Relaxed structures: P4/mmm CoPt(101) on Ibam Ti6Ge5(110)

4 cells of CoPt(101) on 1 of Ti6Ge5(110), with [010] along [001]; the film is strained by +1.7% and −2.7% in the plane and +0.5% along its normal. The learned potential PET-MAD placed the film on the substrate, for up to three pairs of terminations. DFT then relaxed up to 6 Å on each side of the interface, with the rest of the substrate held and the rest of the film rigid, and the same atoms of each slab alone.

The interface (24 Co, 20 Ge, 24 Pt and 24 Ti atoms), relaxed in r2SCAN+rVV10:
92
Lattice="5.2019 0 0 2.6009 9.3046 0 0 0 40.32" pbc="T T F"
Ge 2.621 6.113 7.04
Ge 2.597 3.595 7.434
Ge 5.2 0.842 8.247
Ge 5.196 5.819 8.405
Ti 5.198 3.33 8.577
Ti 3.866 7.958 8.767
Ti 6.543 7.952 8.765
Ti 2.601 1.675 9.171
Ti 2.597 5.157 9.506
Ti 5.201 0.837 10.827
Ge 1.282 3.381 10.922
Ge 3.918 3.381 10.922
Ge 5.202 8.806 10.866
Ge 2.601 7.194 11.019
Ti 5.2 5.904 11.12
Ti 2.601 1.556 12.325
Ti 2.601 5.147 12.754
Ti 3.901 8.07 13.137
Ti 6.502 8.07 13.137
Ti 5.202 3.457 13.224
Ge 5.202 0.978 13.328
Ge 5.202 5.905 13.874
Ge 2.601 3.043 14.299
Ge 2.601 0.325 14.718
Ge 2.601 6.766 15.143
Ge 5.203 2.386 15.605
Ti 2.604 9.194 15.819
Ti 1.3 4.615 15.886
Ti 3.906 4.616 15.887
Ti 5.203 7.522 16.237
Ti 2.599 1.777 16.694
Ti 2.605 6.669 17.865
Ge 5.207 5.553 18.046
Ti 5.201 2.437 18.106
Ge 2.604 3.874 18.084
Ge 3.932 9.197 18.124
Ge 6.475 9.196 18.119
Ti 2.607 1.8 19.771
Ti 5.21 7.513 19.989
Ti 1.301 4.622 20.206
Ti 3.914 4.616 20.205
Ti 2.595 9.246 20.385
Ge 2.613 6.833 20.465
Ge 5.216 2.444 20.591
Pt 2.631 0.636 21.951
Pt 5.213 5.552 22.305
Co 1.45 3.115 22.44
Co 3.803 3.121 22.444
Co 3.905 7.799 22.404
Co 6.54 7.794 22.41
Pt 2.612 5.422 22.477
Pt 5.229 0.977 22.63
Pt 5.228 3.896 24.531
Pt 5.22 8.561 24.54
Pt 2.627 3.917 24.65
Co 3.954 6.23 24.624
Co 6.495 6.227 24.628
Pt 2.619 8.531 24.613
Co 1.406 1.551 24.661
Co 3.849 1.554 24.657
Pt 5.228 2.361 26.748
Co 1.327 0.019 26.774
Co 3.931 0.017 26.777
Pt 2.627 2.366 26.803
Co 1.314 4.676 26.775
Co 3.949 4.675 26.774
Pt 2.631 6.994 26.769
Pt 5.231 7.023 26.77
Pt 2.635 0.847 28.942
Pt 5.236 0.847 28.942
Co 1.334 3.174 28.942
Co 3.935 3.174 28.942
Pt 2.635 5.5 28.942
Pt 5.236 5.5 28.942
Co 3.935 7.826 28.942
Co 6.536 7.826 28.942
Co 1.334 1.585 31.122
Co 3.935 1.585 31.122
Pt 2.635 3.911 31.122
Pt 5.236 3.911 31.122
Co 3.935 6.238 31.122
Co 6.536 6.238 31.122
Pt 2.635 8.564 31.122
Pt 5.236 8.564 31.122
Pt 2.635 2.323 33.301
Pt 5.236 2.323 33.301
Co 1.334 4.649 33.301
Co 3.935 4.649 33.301
Pt 2.635 6.976 33.301
Pt 5.236 6.976 33.301
Co 3.935 9.302 33.301
Co 6.536 9.302 33.301

The slab of Ibam Ti6Ge5(110) alone (20 Ge and 24 Ti atoms), relaxed in r2SCAN+rVV10:
44
Lattice="5.2019 0 0 2.6009 9.3046 0 0 0 26.88" pbc="T T F"
Ge 2.621 6.113 6.536
Ge 2.597 3.595 6.929
Ge 5.2 0.842 7.742
Ge 5.196 5.819 7.901
Ti 5.198 3.33 8.072
Ti 3.866 7.958 8.262
Ti 6.543 7.952 8.261
Ti 2.601 1.675 8.667
Ti 2.597 5.157 9.002
Ti 5.201 0.837 10.323
Ge 1.282 3.381 10.418
Ge 3.918 3.381 10.418
Ge 5.202 8.806 10.361
Ge 2.601 7.194 10.515
Ti 5.2 5.904 10.616
Ti 2.601 1.556 11.82
Ti 2.601 5.147 12.25
Ti 3.901 8.07 12.633
Ti 6.502 8.07 12.633
Ti 5.202 3.457 12.719
Ge 5.202 0.978 12.824
Ge 5.202 5.905 13.37
Ge 2.601 3.043 13.794
Ge 2.601 0.325 14.214
Ge 2.601 6.766 14.638
Ge 5.202 2.389 15.137
Ti 2.603 9.204 15.298
Ti 1.3 4.615 15.373
Ti 3.904 4.616 15.375
Ti 5.204 7.541 15.761
Ti 2.598 1.79 16.2
Ti 2.601 6.728 17.411
Ge 5.206 5.535 17.515
Ge 2.6 3.893 17.598
Ge 3.917 9.235 17.621
Ge 6.488 9.236 17.62
Ti 5.205 2.542 17.67
Ti 2.599 1.784 19.24
Ti 5.205 7.49 19.251
Ti 3.923 4.677 19.692
Ti 6.484 4.677 19.696
Ti 5.203 0.012 19.839
Ge 2.603 6.849 20.201
Ge 5.204 2.479 20.34

The strained slab of P4/mmm CoPt(101) alone (24 Co and 24 Pt atoms), relaxed in r2SCAN+rVV10:
48
Lattice="5.2019 0 0 2.6009 9.3046 0 0 0 24" pbc="T T F"
Pt 2.64 0.782 6.571
Pt 5.241 0.782 6.571
Co 1.346 3.043 6.642
Co 3.947 3.043 6.642
Pt 2.64 5.435 6.571
Pt 5.241 5.435 6.571
Co 3.947 7.695 6.642
Co 6.548 7.695 6.642
Co 1.326 1.453 8.741
Co 3.927 1.453 8.741
Co 3.927 6.105 8.741
Co 6.528 6.105 8.741
Pt 2.624 3.799 8.762
Pt 5.225 3.799 8.762
Pt 2.624 8.451 8.762
Pt 5.225 8.451 8.762
Pt 2.628 2.257 10.923
Pt 5.229 2.257 10.923
Co 1.328 4.574 10.925
Co 3.929 4.574 10.925
Pt 2.628 6.91 10.923
Pt 5.229 6.91 10.923
Co 3.929 9.226 10.925
Co 6.53 9.226 10.925
Pt 2.629 0.707 13.09
Pt 5.23 0.707 13.09
Co 1.328 3.034 13.09
Co 3.929 3.034 13.09
Pt 2.629 5.36 13.09
Pt 5.23 5.36 13.09
Co 3.929 7.686 13.09
Co 6.53 7.686 13.09
Co 1.328 1.445 15.269
Co 3.929 1.445 15.269
Pt 2.629 3.771 15.269
Pt 5.23 3.771 15.269
Co 3.929 6.098 15.269
Co 6.53 6.098 15.269
Pt 2.629 8.424 15.269
Pt 5.23 8.424 15.269
Pt 2.629 2.183 17.448
Pt 5.23 2.183 17.448
Co 1.328 4.509 17.448
Co 3.929 4.509 17.448
Pt 2.629 6.835 17.448
Pt 5.23 6.835 17.448
Co 3.929 9.162 17.448
Co 6.53 9.162 17.448

The interface (24 Co, 20 Ge, 24 Pt and 24 Ti atoms), relaxed in r2SCAN+rVV10:
92
Lattice="5.2019 0 0 2.6009 9.3046 0 0 0 40.32" pbc="T T F"
Ge 2.602 3.385 7.141
Ge 5.201 0.834 7.837
Ge 5.2 5.858 8.033
Ti 5.201 3.355 8.103
Ti 3.881 7.99 8.457
Ti 6.521 7.989 8.457
Ti 2.601 1.535 8.857
Ti 2.599 5.205 8.882
Ti 5.201 0.85 10.436
Ge 1.293 3.415 10.482
Ge 3.91 3.414 10.482
Ge 5.2 8.794 10.537
Ge 2.6 7.127 10.632
Ti 5.2 5.899 10.747
Ti 2.601 1.589 11.916
Ti 2.6 5.115 12.355
Ti 3.901 8.07 12.739
Ti 6.502 8.07 12.739
Ti 5.202 3.457 12.826
Ge 5.202 0.978 12.93
Ge 5.202 5.905 13.476
Ge 2.601 3.043 13.901
Ge 2.601 0.325 14.32
Ge 2.601 6.766 14.745
Ge 5.202 2.389 15.291
Ti 2.601 9.215 15.395
Ti 1.3 4.602 15.482
Ti 3.901 4.602 15.482
Ti 5.199 7.533 15.872
Ti 2.599 1.838 16.32
Ti 2.602 6.76 17.52
Ge 5.203 5.474 17.632
Ge 2.6 3.993 17.73
Ge 3.909 9.244 17.69
Ge 6.491 9.241 17.689
Ti 5.196 2.493 17.795
Ti 2.6 1.916 19.276
Ti 5.201 7.417 19.322
Ti 3.907 4.743 19.911
Ti 6.496 4.744 19.918
Ti 5.198 0.058 20.016
Ge 2.601 6.952 20.159
Ge 5.201 2.545 20.306
Ge 2.601 0.001 20.858
Pt 5.193 5.869 22.043
Co 1.221 3.546 22.218
Co 3.961 3.546 22.215
Pt 2.592 5.715 22.258
Co 3.808 8.055 22.332
Co 6.587 8.05 22.334
Pt 5.188 1.175 22.384
Pt 2.587 1.543 22.596
Pt 2.589 4.181 24.446
Pt 5.19 4.301 24.431
Pt 5.191 8.867 24.445
Co 3.884 6.543 24.474
Co 6.503 6.544 24.473
Pt 2.59 8.872 24.51
Co 1.218 1.885 24.669
Co 3.962 1.886 24.669
Co 6.51 5.055 26.648
Pt 5.194 7.37 26.649
Co 1.3 0.381 26.682
Co 3.888 0.382 26.681
Pt 2.592 2.739 26.694
Pt 5.194 2.796 26.711
Co 3.881 5.054 26.65
Pt 2.593 7.367 26.673
Pt 2.599 1.216 28.843
Pt 5.2 1.216 28.843
Co 1.299 3.542 28.843
Co 3.9 3.542 28.843
Pt 2.599 5.868 28.843
Pt 5.2 5.868 28.843
Co 3.9 8.194 28.843
Co 6.501 8.194 28.843
Co 1.299 1.954 31.023
Co 3.9 1.954 31.023
Pt 2.599 4.28 31.023
Pt 5.2 4.28 31.023
Co 3.9 6.606 31.023
Co 6.501 6.606 31.023
Pt 2.599 8.932 31.023
Pt 5.2 8.932 31.023
Co 1.299 0.365 33.202
Co 3.9 0.365 33.202
Pt 2.599 2.692 33.202
Pt 5.2 2.692 33.202
Co 3.9 5.018 33.202
Co 6.501 5.018 33.202
Pt 2.599 7.344 33.202
Pt 5.2 7.344 33.202

The slab of Ibam Ti6Ge5(110) alone (20 Ge and 24 Ti atoms), relaxed in r2SCAN+rVV10:
44
Lattice="5.2019 0 0 2.6009 9.3046 0 0 0 28" pbc="T T F"
Ge 2.602 3.385 7.03
Ge 5.201 0.834 7.726
Ge 5.2 5.858 7.922
Ti 5.201 3.355 7.992
Ti 3.881 7.99 8.346
Ti 6.521 7.989 8.345
Ti 2.601 1.535 8.746
Ti 2.599 5.205 8.77
Ti 5.201 0.85 10.325
Ge 1.293 3.415 10.371
Ge 3.91 3.414 10.37
Ge 5.2 8.794 10.425
Ge 2.6 7.127 10.521
Ti 5.2 5.899 10.636
Ti 2.601 1.589 11.805
Ti 2.6 5.115 12.243
Ti 3.901 8.07 12.628
Ti 6.502 8.07 12.628
Ti 5.202 3.457 12.714
Ge 5.202 0.978 12.819
Ge 5.202 5.905 13.365
Ge 2.601 3.043 13.79
Ge 2.601 0.325 14.209
Ge 2.601 6.766 14.634
Ge 5.202 2.389 15.179
Ti 2.601 9.215 15.284
Ti 1.3 4.602 15.371
Ti 3.901 4.602 15.371
Ti 5.198 7.552 15.753
Ti 2.597 1.783 16.196
Ti 2.602 6.739 17.374
Ge 5.205 5.535 17.502
Ge 2.598 3.885 17.6
Ge 3.89 9.241 17.633
Ge 6.511 9.239 17.63
Ti 5.196 2.509 17.69
Ti 2.598 1.769 19.242
Ti 5.201 7.49 19.235
Ti 3.92 4.684 19.676
Ti 6.48 4.687 19.689
Ti 5.202 0.025 20.022
Ge 2.603 6.822 20.096
Ge 5.199 2.534 20.31
Ge 5.207 9.292 21.063

The interface (24 Co, 20 Ge, 24 Pt and 24 Ti atoms), relaxed in r2SCAN+rVV10:
92
Lattice="5.2019 0 0 2.6009 9.3046 0 0 0 40.32" pbc="T T F"
Ge 5.198 4.234 7.282
Ge 5.199 9.175 7.415
Ti 5.2 6.702 7.799
Ti 1.283 2.038 7.975
Ti 3.916 2.035 7.975
Ti 2.6 8.552 8.43
Ti 2.598 4.933 8.458
Ti 5.202 4.193 9.951
Ge 3.889 6.789 10.033
Ge 6.514 6.791 10.034
Ge 2.598 2.838 10.066
Ge 5.201 1.181 10.156
Ti 5.199 9.277 10.26
Ti 2.6 4.933 11.455
Ti 2.602 8.495 11.903
Ti 1.294 2.115 12.282
Ti 3.906 2.115 12.281
Ti 5.202 6.824 12.357
Ge 5.202 4.345 12.462
Ge 5.202 9.273 13.007
Ge 2.601 6.41 13.432
Ge 2.601 3.692 13.851
Ge 5.202 0.829 14.276
Ge 5.202 5.757 14.822
Ti 5.202 3.278 14.927
Ti 3.901 7.969 15.013
Ti 6.502 7.969 15.013
Ti 2.601 1.588 15.396
Ti 2.601 5.205 15.836
Ti 5.208 0.814 17.052
Ge 1.272 3.364 17.186
Ge 3.929 3.362 17.186
Ge 5.203 8.695 17.22
Ge 2.599 7.288 17.303
Ti 5.2 5.872 17.372
Ti 2.599 1.589 18.467
Ti 2.598 5.153 18.925
Ti 5.203 3.199 19.547
Ti 3.874 7.828 19.594
Ti 6.532 7.825 19.605
Ge 5.201 0.746 19.784
Ge 5.197 5.589 19.962
Ge 2.6 3.165 20.444
Ge 2.6 0.442 20.602
Pt 2.604 6.671 21.742
Pt 5.2 2.055 22.039
Pt 5.205 6.833 22.042
Co 1.251 4.43 22.067
Co 3.947 4.429 22.073
Co 3.785 8.995 22.294
Co 6.616 8.993 22.292
Pt 2.6 1.912 22.477
Pt 5.202 3.583 24.269
Co 3.923 5.914 24.261
Co 6.473 5.912 24.259
Pt 2.601 3.68 24.356
Pt 2.597 8.101 24.362
Pt 5.199 8.23 24.356
Co 1.22 1.254 24.457
Co 3.973 1.258 24.459
Pt 5.197 0.417 26.548
Pt 2.595 0.471 26.527
Co 1.297 2.817 26.508
Co 3.891 2.817 26.51
Pt 5.195 5.119 26.475
Pt 2.593 5.153 26.516
Co 3.909 7.447 26.539
Co 6.48 7.448 26.538
Pt 2.59 1.978 28.687
Pt 5.191 1.978 28.687
Co 1.289 4.304 28.687
Co 3.89 4.304 28.687
Pt 2.59 6.63 28.687
Pt 5.191 6.63 28.687
Co 3.89 8.956 28.687
Co 6.491 8.956 28.687
Co 1.289 1.24 30.866
Co 3.89 1.24 30.866
Pt 2.59 3.566 30.866
Pt 5.191 3.566 30.866
Co 3.89 5.892 30.866
Co 6.491 5.892 30.866
Pt 2.59 8.218 30.866
Pt 5.191 8.218 30.866
Pt 2.59 0.502 33.046
Pt 5.191 0.502 33.046
Co 1.289 2.828 33.046
Co 3.89 2.828 33.046
Pt 2.59 5.154 33.046
Pt 5.191 5.154 33.046
Co 3.89 7.48 33.046
Co 6.491 7.48 33.046

The slab of Ibam Ti6Ge5(110) alone (20 Ge and 24 Ti atoms), relaxed in r2SCAN+rVV10:
44
Lattice="5.2019 0 0 2.6009 9.3046 0 0 0 28" pbc="T T F"
Ge 5.198 4.234 7.058
Ge 5.199 9.175 7.191
Ti 5.2 6.702 7.575
Ti 1.283 2.038 7.75
Ti 3.916 2.035 7.75
Ti 2.598 4.933 8.234
Ti 2.6 8.552 8.205
Ti 5.202 4.193 9.727
Ge 2.598 2.838 9.842
Ge 3.889 6.789 9.809
Ge 6.514 6.791 9.81
Ge 5.201 1.181 9.932
Ti 5.199 9.277 10.035
Ti 2.6 4.933 11.231
Ti 2.602 8.495 11.678
Ti 1.294 2.115 12.058
Ti 3.906 2.115 12.057
Ti 5.202 6.824 12.133
Ge 5.202 4.345 12.238
Ge 5.202 9.273 12.783
Ge 2.601 6.41 13.208
Ge 2.601 3.692 13.627
Ge 5.202 0.829 14.052
Ge 5.202 5.757 14.598
Ti 5.202 3.278 14.702
Ti 3.901 7.969 14.789
Ti 6.502 7.969 14.789
Ti 2.601 1.588 15.172
Ti 2.592 5.177 15.614
Ti 5.204 0.811 16.802
Ge 5.226 8.851 16.91
Ge 1.278 3.341 17.015
Ge 3.914 3.343 17.009
Ti 5.182 5.863 17.113
Ge 2.592 7.237 17.086
Ti 2.596 1.579 18.445
Ti 2.603 5.024 18.773
Ti 3.966 8.104 19.127
Ti 6.492 8.131 19.206
Ti 5.183 3.451 19.372
Ge 5.256 0.954 19.517
Ge 5.21 5.932 19.736
Ge 2.573 3.144 20.539
Ge 3.01 0.708 20.918
